Relaxed surfaces of Pd4Cu3Si (I4/mmm)

Miller indices refer to the conventional cell with roughly a = 4.3 Å, c = 11.8 Å. A slab's termination, or an adsorbate's site, needn't be the most stable one. Unless it was free, the lattice is the bulk crystal's, which may come from another functional.

A (100) slab (12 Cu, 16 Pd and 4 Si atoms), relaxed in RPBE:
32
Lattice="4.3343 0 0 0 11.8855 0 0 0 20.7814" pbc="T T F"
Cu 0 0 6.949
Cu 0 2.985 7.149
Pd 2.167 4.552 7.14
Pd 2.167 7.333 7.14
Cu 0 8.901 7.149
Pd 2.167 1.437 7.316
Si 0 5.943 7.273
Pd 2.167 10.449 7.316
Pd 0 1.419 9.247
Pd 0 10.466 9.247
Si 2.167 0 9.319
Cu 2.167 3.058 9.321
Cu 2.167 5.943 9.332
Cu 2.167 8.828 9.321
Pd 0 4.51 9.362
Pd 0 7.376 9.362
Cu 0 0 11.449
Pd 2.167 1.433 11.419
Pd 2.167 10.453 11.419
Cu 0 2.885 11.46
Pd 2.167 4.524 11.534
Si 0 5.943 11.463
Pd 2.167 7.362 11.534
Cu 0 9.001 11.46
Si 2.167 0 13.508
Pd 0 4.506 13.465
Pd 0 7.38 13.465
Pd 0 1.391 13.641
Cu 2.167 2.958 13.633
Cu 2.167 8.927 13.633
Pd 0 10.495 13.641
Cu 2.167 5.943 13.833

A (100) slab with O added as an adsorbate (24 Cu, 1 O, 32 Pd and 8 Si atoms), relaxed in RPBE with the first 32 atoms held:
65
Lattice="8.6685 0 0 0 11.8855 0 0 0 20.7814" pbc="T T F"
Cu 0 0 5.699
Cu 4.334 0 5.699
Cu 0 2.985 5.899
Cu 4.334 2.985 5.899
Pd 2.167 4.552 5.89
Pd 6.501 4.552 5.89
Pd 2.167 7.333 5.89
Pd 6.501 7.333 5.89
Cu 0 8.901 5.899
Cu 4.334 8.901 5.899
Si 0 5.943 6.023
Si 4.334 5.943 6.023
Pd 2.167 1.437 6.066
Pd 6.501 1.437 6.066
Pd 2.167 10.449 6.066
Pd 6.501 10.449 6.066
Pd 0 1.419 7.997
Pd 4.334 1.419 7.997
Pd 0 10.466 7.997
Pd 4.334 10.466 7.997
Si 2.167 0 8.069
Si 6.501 0 8.069
Cu 2.167 3.058 8.071
Cu 6.501 3.058 8.071
Pd 0 4.51 8.112
Pd 4.334 4.51 8.112
Cu 2.167 5.943 8.082
Cu 6.501 5.943 8.082
Pd 0 7.376 8.112
Pd 4.334 7.376 8.112
Cu 2.167 8.828 8.071
Cu 6.501 8.828 8.071
Pd 6.432 1.448 10.148
Pd 6.432 10.438 10.148
Cu 4.27 0 10.2
Cu 8.596 0 10.249
Pd 2.098 1.421 10.214
Cu 4.244 2.908 10.194
Cu 8.598 2.874 10.236
Si 4.242 5.943 10.199
Si 8.584 5.943 10.205
Cu 4.244 8.978 10.194
Cu 8.598 9.012 10.236
Pd 2.098 10.465 10.214
Pd 2.063 4.527 10.279
Pd 6.414 4.532 10.269
Pd 2.063 7.358 10.279
Pd 6.414 7.353 10.269
Si 6.309 0 12.184
Pd 4.188 4.517 12.214
Pd 8.546 4.527 12.22
Pd 4.188 7.368 12.214
Pd 8.546 7.359 12.22
Si 2.356 0 12.272
Pd 4.299 1.443 12.386
Cu 2.02 2.973 12.367
Cu 6.352 3.083 12.4
Cu 6.352 8.803 12.4
Cu 2.02 8.912 12.367
Pd 4.299 10.442 12.386
Pd 8.282 1.416 12.456
Pd 8.282 10.469 12.456
Cu 2.036 5.943 12.591
Cu 6.361 5.943 12.58
O 1.205 0 13.424

A (100) slab with O added as an adsorbate (24 Cu, 1 O, 32 Pd and 8 Si atoms), relaxed in RPBE with the first 32 atoms held:
65
Lattice="8.6685 0 0 0 11.8855 0 0 0 20.7814" pbc="T T F"
Cu 0 0 5.699
Cu 4.334 0 5.699
Cu 0 2.985 5.899
Cu 4.334 2.985 5.899
Pd 2.167 4.552 5.89
Pd 6.501 4.552 5.89
Pd 2.167 7.333 5.89
Pd 6.501 7.333 5.89
Cu 0 8.901 5.899
Cu 4.334 8.901 5.899
Si 0 5.943 6.023
Si 4.334 5.943 6.023
Pd 2.167 1.437 6.066
Pd 6.501 1.437 6.066
Pd 2.167 10.449 6.066
Pd 6.501 10.449 6.066
Pd 0 1.419 7.997
Pd 4.334 1.419 7.997
Pd 0 10.466 7.997
Pd 4.334 10.466 7.997
Si 2.167 0 8.069
Si 6.501 0 8.069
Cu 2.167 3.058 8.071
Cu 6.501 3.058 8.071
Pd 0 4.51 8.112
Pd 4.334 4.51 8.112
Cu 2.167 5.943 8.082
Cu 6.501 5.943 8.082
Pd 0 7.376 8.112
Pd 4.334 7.376 8.112
Cu 2.167 8.828 8.071
Cu 6.501 8.828 8.071
Pd 2.167 1.404 10.135
Pd 6.501 10.451 10.134
Cu 0.006 0.018 10.23
Cu 4.328 0.018 10.23
Pd 6.501 1.444 10.158
Cu 0.014 2.875 10.243
Cu 4.32 2.875 10.243
Si 0.001 5.956 10.208
Si 4.334 5.956 10.208
Cu 4.339 8.99 10.193
Cu 8.664 8.99 10.193
Pd 2.167 10.441 10.175
Pd 2.167 4.52 10.298
Pd 6.501 4.534 10.265
Pd 2.167 7.366 10.275
Pd 6.501 7.366 10.294
Pd 0.028 4.559 12.204
Pd 4.306 4.559 12.204
Pd 4.355 7.407 12.227
Pd 8.648 7.407 12.227
Si 6.501 11.754 12.222
Si 2.167 11.786 12.284
Pd 4.639 1.376 12.449
Pd 8.363 1.376 12.449
Cu 2.167 2.911 12.37
Cu 6.501 3.156 12.434
Cu 2.167 8.868 12.409
Cu 6.501 8.972 12.38
Pd 0.059 10.466 12.386
Pd 4.275 10.466 12.386
Cu 6.501 5.945 12.587
Cu 2.167 6.011 12.581
O 2.167 1.175 13.341

A (100) slab with O added as an adsorbate (24 Cu, 1 O, 32 Pd and 8 Si atoms), relaxed in RPBE with the first 32 atoms held:
65
Lattice="8.6685 0 0 0 11.8855 0 0 0 20.7814" pbc="T T F"
Cu 0 0 5.699
Cu 4.334 0 5.699
Cu 0 2.985 5.899
Cu 4.334 2.985 5.899
Pd 2.167 4.552 5.89
Pd 6.501 4.552 5.89
Pd 2.167 7.333 5.89
Pd 6.501 7.333 5.89
Cu 0 8.901 5.899
Cu 4.334 8.901 5.899
Si 0 5.943 6.023
Si 4.334 5.943 6.023
Pd 2.167 1.437 6.066
Pd 6.501 1.437 6.066
Pd 2.167 10.449 6.066
Pd 6.501 10.449 6.066
Pd 0 1.419 7.997
Pd 4.334 1.419 7.997
Pd 0 10.466 7.997
Pd 4.334 10.466 7.997
Si 2.167 0 8.069
Si 6.501 0 8.069
Cu 2.167 3.058 8.071
Cu 6.501 3.058 8.071
Pd 0 4.51 8.112
Pd 4.334 4.51 8.112
Cu 2.167 5.943 8.082
Cu 6.501 5.943 8.082
Pd 0 7.376 8.112
Pd 4.334 7.376 8.112
Cu 2.167 8.828 8.071
Cu 6.501 8.828 8.071
Cu 0.004 0 10.204
Cu 4.331 0 10.204
Pd 2.167 1.429 10.24
Pd 6.501 1.443 10.157
Cu 0.006 2.898 10.202
Cu 4.328 2.898 10.202
Si 0.001 5.943 10.204
Si 4.334 5.943 10.204
Cu 0.006 8.987 10.202
Cu 4.328 8.987 10.202
Pd 6.501 10.442 10.157
Pd 2.167 10.456 10.24
Pd 2.167 4.528 10.28
Pd 6.501 4.529 10.274
Pd 2.167 7.358 10.28
Pd 6.501 7.357 10.274
Si 6.501 0 12.194
Pd 0.007 4.519 12.214
Pd 4.327 4.519 12.214
Pd 0.007 7.367 12.214
Pd 4.327 7.367 12.214
Si 2.167 0 12.267
Pd 4.454 1.429 12.371
Pd 8.549 1.429 12.371
Cu 2.167 2.99 12.385
Cu 6.501 3.059 12.414
Cu 6.501 8.827 12.414
Cu 2.167 8.896 12.385
Pd 4.454 10.456 12.371
Pd 8.549 10.456 12.371
Cu 2.167 5.943 12.589
Cu 6.501 5.943 12.581
O 2.167 0 13.859

A (100) slab (24 Cu, 32 Pd and 8 Si atoms), relaxed in RPBE with the first 32 atoms held:
64
Lattice="8.6685 0 0 0 11.8855 0 0 0 20.7814" pbc="T T F"
Cu 0 0 5.699
Cu 4.334 0 5.699
Cu 0 2.985 5.899
Cu 4.334 2.985 5.899
Pd 2.167 4.552 5.89
Pd 6.501 4.552 5.89
Pd 2.167 7.333 5.89
Pd 6.501 7.333 5.89
Cu 0 8.901 5.899
Cu 4.334 8.901 5.899
Si 0 5.943 6.023
Si 4.334 5.943 6.023
Pd 2.167 1.437 6.066
Pd 6.501 1.437 6.066
Pd 2.167 10.449 6.066
Pd 6.501 10.449 6.066
Pd 0 1.419 7.997
Pd 4.334 1.419 7.997
Pd 0 10.466 7.997
Pd 4.334 10.466 7.997
Si 2.167 0 8.069
Si 6.501 0 8.069
Cu 2.167 3.058 8.071
Cu 6.501 3.058 8.071
Pd 0 4.51 8.112
Pd 4.334 4.51 8.112
Cu 2.167 5.943 8.082
Cu 6.501 5.943 8.082
Pd 0 7.376 8.112
Pd 4.334 7.376 8.112
Cu 2.167 8.828 8.071
Cu 6.501 8.828 8.071
Cu 0.01 0 10.204
Cu 4.345 0 10.205
Pd 2.178 1.431 10.167
Pd 6.513 1.431 10.168
Cu 0.01 2.884 10.213
Cu 4.344 2.884 10.214
Si 0.01 5.943 10.212
Si 4.345 5.943 10.212
Cu 0.01 9.002 10.213
Cu 4.344 9.002 10.214
Pd 2.178 10.455 10.167
Pd 6.513 10.454 10.168
Pd 2.181 4.525 10.285
Pd 6.514 4.525 10.286
Pd 2.181 7.36 10.285
Pd 6.514 7.36 10.286
Pd 0.019 4.509 12.219
Pd 4.352 4.509 12.22
Pd 0.019 7.377 12.219
Pd 4.352 7.377 12.22
Si 2.187 0 12.258
Si 6.522 0 12.26
Pd 0.021 1.389 12.399
Pd 4.356 1.389 12.401
Cu 2.185 2.96 12.379
Cu 6.519 2.963 12.381
Cu 2.185 8.926 12.379
Cu 6.519 8.922 12.381
Pd 0.021 10.496 12.399
Pd 4.356 10.496 12.401
Cu 2.185 5.943 12.585
Cu 6.519 5.943 12.586

A (100) slab with CO added as an adsorbate (1 C, 24 Cu, 1 O, 32 Pd and 8 Si atoms), relaxed in RPBE with the first 32 atoms held:
66
Lattice="8.6685 0 0 0 11.8855 0 0 0 20.7814" pbc="T T F"
Cu 0 0 5.699
Cu 4.334 0 5.699
Cu 0 2.985 5.899
Cu 4.334 2.985 5.899
Pd 2.167 4.552 5.89
Pd 6.501 4.552 5.89
Pd 2.167 7.333 5.89
Pd 6.501 7.333 5.89
Cu 0 8.901 5.899
Cu 4.334 8.901 5.899
Si 0 5.943 6.023
Si 4.334 5.943 6.023
Pd 2.167 1.437 6.066
Pd 6.501 1.437 6.066
Pd 2.167 10.449 6.066
Pd 6.501 10.449 6.066
Pd 0 1.419 7.997
Pd 4.334 1.419 7.997
Pd 0 10.466 7.997
Pd 4.334 10.466 7.997
Si 2.167 0 8.069
Si 6.501 0 8.069
Cu 2.167 3.058 8.071
Cu 6.501 3.058 8.071
Pd 0 4.51 8.112
Pd 4.334 4.51 8.112
Cu 2.167 5.943 8.082
Cu 6.501 5.943 8.082
Pd 0 7.376 8.112
Pd 4.334 7.376 8.112
Cu 2.167 8.828 8.071
Cu 6.501 8.828 8.071
Cu 4.326 0 10.199
Cu 8.659 0 10.206
Pd 2.153 1.431 10.163
Pd 6.496 1.432 10.167
Cu 4.325 2.883 10.204
Cu 8.662 2.905 10.248
Si 4.32 5.943 10.215
Si 8.654 5.943 10.174
Cu 4.325 9.002 10.204
Cu 8.662 8.981 10.247
Pd 2.153 10.455 10.163
Pd 6.496 10.454 10.167
Pd 2.134 4.532 10.285
Pd 6.52 4.527 10.291
Pd 2.134 7.353 10.285
Pd 6.519 7.359 10.291
Pd 4.297 4.503 12.2
Pd 4.297 7.383 12.2
Si 2.139 0 12.258
Si 6.459 0 12.261
Pd 8.629 4.53 12.34
Pd 8.629 7.356 12.337
Pd 4.303 1.388 12.393
Pd 8.633 1.387 12.407
Cu 2.134 2.936 12.374
Cu 6.466 2.95 12.384
Cu 2.134 8.95 12.374
Cu 6.466 8.935 12.384
Pd 4.303 10.497 12.393
Pd 8.633 10.498 12.407
Cu 6.426 5.943 12.588
Cu 2.155 5.943 12.655
C 0.456 5.943 13.853
O 0.382 5.945 15.032

A (100) slab with CO added as an adsorbate (1 C, 24 Cu, 1 O, 32 Pd and 8 Si atoms), relaxed in RPBE with the first 32 atoms held:
66
Lattice="8.6685 0 0 0 11.8855 0 0 0 20.7814" pbc="T T F"
Cu 0 0 5.699
Cu 4.334 0 5.699
Cu 0 2.985 5.899
Cu 4.334 2.985 5.899
Pd 2.167 4.552 5.89
Pd 6.501 4.552 5.89
Pd 2.167 7.333 5.89
Pd 6.501 7.333 5.89
Cu 0 8.901 5.899
Cu 4.334 8.901 5.899
Si 0 5.943 6.023
Si 4.334 5.943 6.023
Pd 2.167 1.437 6.066
Pd 6.501 1.437 6.066
Pd 2.167 10.449 6.066
Pd 6.501 10.449 6.066
Pd 0 1.419 7.997
Pd 4.334 1.419 7.997
Pd 0 10.466 7.997
Pd 4.334 10.466 7.997
Si 2.167 0 8.069
Si 6.501 0 8.069
Cu 2.167 3.058 8.071
Cu 6.501 3.058 8.071
Pd 0 4.51 8.112
Pd 4.334 4.51 8.112
Cu 2.167 5.943 8.082
Cu 6.501 5.943 8.082
Pd 0 7.376 8.112
Pd 4.334 7.376 8.112
Cu 2.167 8.828 8.071
Cu 6.501 8.828 8.071
Cu 4.291 0.016 10.199
Pd 2.113 1.433 10.158
Pd 6.471 1.434 10.169
Cu 4.286 2.879 10.205
Cu 8.62 2.892 10.233
Si 4.282 5.947 10.204
Si 8.623 5.951 10.191
Cu 4.295 8.991 10.213
Cu 8.614 9.007 10.189
Pd 2.135 10.449 10.178
Pd 6.456 10.465 10.165
Cu 8.632 11.85 10.222
Pd 2.121 4.524 10.283
Pd 6.431 4.52 10.283
Pd 2.073 7.361 10.296
Pd 6.497 7.351 10.299
Pd 4.25 4.505 12.217
Pd 8.584 4.583 12.196
Pd 4.248 7.371 12.202
Si 2.086 0.04 12.252
Si 6.362 0.011 12.265
Pd 8.563 1.333 12.403
Pd 4.244 1.423 12.397
Cu 2.046 2.964 12.373
Cu 6.437 2.974 12.381
Pd 8.566 7.514 12.367
Cu 6.335 8.962 12.377
Pd 4.202 10.523 12.385
Cu 2.098 8.919 12.465
Pd 8.567 10.428 12.497
Cu 2.083 5.945 12.586
Cu 6.411 5.95 12.59
C 0.361 8.886 13.875
O 0.437 8.856 15.05

A (100) slab with CO added as an adsorbate (1 C, 24 Cu, 1 O, 32 Pd and 8 Si atoms), relaxed in RPBE with the first 32 atoms held:
66
Lattice="8.6685 0 0 0 11.8855 0 0 0 20.7814" pbc="T T F"
Cu 0 0 5.699
Cu 4.334 0 5.699
Cu 0 2.985 5.899
Cu 4.334 2.985 5.899
Pd 2.167 4.552 5.89
Pd 6.501 4.552 5.89
Pd 2.167 7.333 5.89
Pd 6.501 7.333 5.89
Cu 0 8.901 5.899
Cu 4.334 8.901 5.899
Si 0 5.943 6.023
Si 4.334 5.943 6.023
Pd 2.167 1.437 6.066
Pd 6.501 1.437 6.066
Pd 2.167 10.449 6.066
Pd 6.501 10.449 6.066
Pd 0 1.419 7.997
Pd 4.334 1.419 7.997
Pd 0 10.466 7.997
Pd 4.334 10.466 7.997
Si 2.167 0 8.069
Si 6.501 0 8.069
Cu 2.167 3.058 8.071
Cu 6.501 3.058 8.071
Pd 0 4.51 8.112
Pd 4.334 4.51 8.112
Cu 2.167 5.943 8.082
Cu 6.501 5.943 8.082
Pd 0 7.376 8.112
Pd 4.334 7.376 8.112
Cu 2.167 8.828 8.071
Cu 6.501 8.828 8.071
Cu 0 0.002 10.203
Cu 4.334 0.005 10.197
Pd 2.167 1.434 10.169
Pd 6.502 1.434 10.169
Cu 0 2.886 10.203
Cu 4.334 2.881 10.207
Si 4.334 5.948 10.208
Si 0 5.959 10.204
Cu 4.334 8.995 10.205
Pd 2.162 10.455 10.163
Pd 6.507 10.455 10.163
Pd 2.175 4.525 10.277
Pd 6.493 4.525 10.277
Pd 2.114 7.356 10.303
Pd 6.555 7.356 10.303
Cu 0 8.982 10.251
Pd 0 4.53 12.189
Pd 4.334 4.503 12.212
Pd 4.334 7.376 12.195
Si 2.173 0.012 12.26
Si 6.496 0.012 12.26
Pd 0 1.407 12.393
Pd 4.334 1.402 12.398
Cu 2.164 2.97 12.378
Cu 6.504 2.97 12.378
Cu 2.192 8.967 12.38
Cu 6.477 8.967 12.38
Pd 0 10.526 12.41
Pd 4.334 10.513 12.384
Pd 0 7.442 12.451
Cu 2.18 5.918 12.581
Cu 6.489 5.918 12.581
C 0 7.595 14.371
O 0 7.633 15.524

A (100) slab (15 Cu, 20 Pd and 5 Si atoms), relaxed in r2SCAN:
40
Lattice="4.254 0 0 0 11.6271 0 0 0 22.788" pbc="T T F"
Cu 0 0 7
Pd 2.127 4.43 7.137
Pd 2.127 7.197 7.137
Cu 0 2.894 7.165
Si 0 5.814 7.246
Cu 0 8.733 7.165
Pd 2.127 1.403 7.296
Pd 2.127 10.224 7.296
Pd 0 1.397 9.246
Pd 0 10.23 9.246
Si 2.127 0 9.275
Cu 2.127 2.96 9.277
Pd 0 4.4 9.306
Cu 2.127 5.814 9.252
Pd 0 7.227 9.306
Cu 2.127 8.667 9.277
Cu 0 0 11.394
Pd 2.127 1.403 11.394
Cu 0 2.852 11.394
Pd 2.127 4.413 11.394
Si 0 5.814 11.394
Pd 2.127 7.214 11.394
Cu 0 8.775 11.394
Pd 2.127 10.224 11.394
Si 2.127 0 13.513
Pd 0 1.397 13.542
Cu 2.127 2.96 13.512
Pd 0 4.4 13.482
Cu 2.127 5.814 13.536
Pd 0 7.227 13.482
Cu 2.127 8.667 13.512
Pd 0 10.23 13.542
Pd 2.127 1.403 15.492
Si 0 5.814 15.542
Pd 2.127 10.224 15.492
Cu 0 2.894 15.623
Cu 0 8.733 15.623
Pd 2.127 4.43 15.651
Pd 2.127 7.197 15.651
Cu 0 0 15.788

A (114) slab (15 Cu, 20 Pd and 5 Si atoms), relaxed in r2SCAN:
40
Lattice="6.0161 0 0 3.008 8.366 0 0 0 22.709" pbc="T T F"
Cu 3.008 8.233 7.049
Cu 3.008 3.971 7.131
Pd 1.594 1.812 7.206
Pd 4.422 1.812 7.206
Cu 6.016 3.956 7.177
Pd 4.493 6.154 7.244
Pd 7.539 6.154 7.244
Si 6.016 8.176 7.34
Cu 6.016 1.943 9.21
Si 3.008 6.075 9.231
Cu 6.016 6.131 9.246
Pd 4.432 8.155 9.248
Pd 7.6 8.155 9.248
Cu 3.008 1.908 9.331
Pd 1.509 4.056 9.282
Pd 4.507 4.056 9.282
Pd 4.53 6.083 11.307
Pd 7.502 6.083 11.307
Cu 6.016 8.224 11.268
Pd 1.486 1.996 11.402
Pd 4.53 1.996 11.402
Cu 3.008 4.04 11.355
Si 6.016 4.04 11.355
Cu 3.008 8.222 11.441
Pd 1.509 4.023 13.427
Pd 4.507 4.023 13.427
Cu 3.008 6.172 13.378
Cu 6.016 1.949 13.463
Si 3.008 2.005 13.478
Cu 6.016 6.137 13.499
Pd 4.592 8.291 13.461
Pd 7.44 8.291 13.461
Si 3.008 8.27 15.369
Pd 1.523 1.926 15.465
Pd 4.493 1.926 15.465
Cu 6.016 4.124 15.532
Pd 4.422 6.267 15.503
Pd 7.61 6.267 15.503
Cu 3.008 4.108 15.578
Cu 6.016 8.212 15.66

A (101) slab (9 Cu, 12 Pd and 3 Si atoms), relaxed in r2SCAN with the first 10 atoms held:
24
Lattice="4.254 0 0 -2.127 6.1904 0 0 0 25.743" pbc="T T F"
Cu 0 1.25 10.613
Pd 2.127 2.677 11.135
Si 0 3.998 11.618
Pd 2.127 5.319 12.101
Cu 2.127 0.555 12.623
Pd 0 1.947 13.133
Cu 2.127 3.267 13.616
Pd 0 4.588 14.099
Cu 2.127 5.979 14.608
Pd 2.127 1.216 15.13
Pd 2.127 4.215 7.247
Si 0 5.428 7.78
Pd 0 0.613 8.114
Cu 2.127 1.968 8.563
Pd 0 3.358 9.11
Cu 2.127 4.736 9.636
Pd 0 6.056 10.158
Si 0 2.565 15.557
Pd 2.127 3.867 16.067
Cu 0 5.438 16.852
Pd 0 0.577 16.991
Cu 2.127 1.796 17.753
Pd 0 3.184 17.87
Cu 2.127 4.618 18.416

A (001) slab (9 Cu, 12 Pd and 3 Si atoms), relaxed in r2SCAN with the first 12 atoms held:
24
Lattice="4.254 0 0 0 4.254 0 0 0 30.2389" pbc="T T F"
Cu 0 0 11.434
Cu 2.127 2.127 11.472
Pd 2.127 0 12.954
Pd 0 2.127 12.954
Si 0 0 14.36
Cu 2.127 2.127 14.36
Pd 2.127 0 15.766
Pd 0 2.127 15.766
Cu 2.127 2.127 17.248
Cu 0 0 17.285
Pd 2.127 0 18.767
Pd 0 2.127 18.767
Pd 2.127 0 7.135
Pd 0 2.127 7.135
Si 2.127 2.127 8.411
Cu 0 0 8.518
Pd 2.127 0 9.953
Pd 0 2.127 9.953
Cu 0 0 20.182
Si 2.127 2.127 20.177
Pd 2.127 0 21.591
Pd 0 2.127 21.591
Cu 0 0 23.031
Cu 2.127 2.127 23.068

A (116) slab (42 Cu, 56 Pd and 14 Si atoms), relaxed in r2SCAN:
112
Lattice="6.0161 0 0 0 21.4693 0 0 0 25.7151" pbc="T T F"
Cu 0 1.378 7.247
Cu 3.008 1.483 7.253
Pd 1.487 14.344 7.642
Pd 4.529 14.344 7.642
Pd 1.459 3.534 7.68
Pd 4.557 3.534 7.68
Cu 0 5.606 7.929
Cu 0 16.382 7.886
Si 3.008 5.469 8.189
Si 3.008 16.249 8.161
Pd 1.601 7.464 8.43
Pd 4.415 7.464 8.43
Pd 1.603 18.247 8.374
Pd 4.413 18.247 8.374
Cu 3.008 20.413 8.567
Cu 0 9.571 8.731
Cu 3.008 9.611 8.662
Cu 0 20.367 8.666
Pd 1.529 11.719 9.127
Pd 4.487 11.719 9.127
Pd 1.52 0.974 9.244
Pd 4.496 0.974 9.244
Si 0 13.68 9.481
Cu 3.008 13.778 9.541
Si 0 3.006 9.596
Cu 3.008 3.055 9.593
Pd 1.44 15.803 10.006
Pd 4.576 15.803 10.006
Pd 1.443 5.066 10.053
Pd 4.573 5.066 10.053
Cu 0 17.938 10.341
Cu 0 7.193 10.417
Cu 3.008 7.139 10.54
Cu 3.008 17.873 10.468
Pd 1.521 9.275 10.811
Pd 4.496 9.275 10.811
Pd 1.522 20.008 10.791
Pd 4.494 20.008 10.791
Cu 0 11.313 11.101
Si 3.008 11.33 11.092
Cu 0 0.553 11.215
Si 3.008 0.555 11.242
Pd 1.51 13.344 11.534
Pd 4.506 13.344 11.534
Pd 1.514 2.588 11.587
Pd 4.502 2.588 11.587
Cu 3.008 15.441 12.016
Cu 3.008 4.683 12.071
Cu 0 15.423 12.109
Cu 0 4.671 12.162
Pd 1.479 17.55 12.503
Pd 4.537 17.55 12.503
Pd 1.482 6.781 12.577
Pd 4.534 6.781 12.577
Si 0 8.826 12.858
Cu 3.008 8.826 12.858
Si 0 19.56 12.858
Cu 3.008 19.56 12.858
Pd 1.482 10.87 13.138
Pd 4.534 10.87 13.138
Pd 1.479 0.102 13.212
Pd 4.537 0.102 13.212
Cu 0 2.228 13.606
Cu 0 12.981 13.553
Cu 3.008 12.968 13.644
Cu 3.008 2.211 13.699
Pd 1.514 15.064 14.128
Pd 4.502 15.064 14.128
Pd 1.51 4.307 14.181
Pd 4.506 4.307 14.181
Cu 0 17.098 14.5
Si 3.008 17.096 14.474
Cu 0 6.338 14.614
Si 3.008 6.321 14.623
Pd 1.521 8.377 14.904
Pd 4.496 8.377 14.904
Pd 1.522 19.113 14.924
Pd 4.494 19.113 14.924
Cu 3.008 10.512 15.175
Cu 3.008 21.247 15.247
Cu 0 10.458 15.298
Cu 0 21.183 15.374
Pd 1.44 1.848 15.709
Pd 4.576 1.848 15.709
Pd 1.443 12.586 15.662
Pd 4.573 12.586 15.662
Si 0 14.645 16.119
Cu 3.008 14.596 16.122
Cu 3.008 3.873 16.174
Si 0 3.972 16.235
Pd 1.52 16.677 16.471
Pd 4.496 16.677 16.471
Pd 1.529 5.932 16.588
Pd 4.487 5.932 16.588
Cu 0 8.08 16.984
Cu 0 18.754 17.049
Cu 3.008 8.04 17.053
Cu 3.008 18.707 17.148
Pd 1.601 10.187 17.285
Pd 4.415 10.187 17.285
Pd 1.603 20.874 17.341
Pd 4.413 20.874 17.341
Si 3.008 12.182 17.526
Si 3.008 1.403 17.555
Cu 0 1.27 17.829
Cu 0 12.045 17.786
Pd 1.459 14.117 18.035
Pd 4.557 14.117 18.035
Pd 1.487 3.308 18.073
Pd 4.529 3.308 18.073
Cu 3.008 16.168 18.462
Cu 0 16.273 18.468
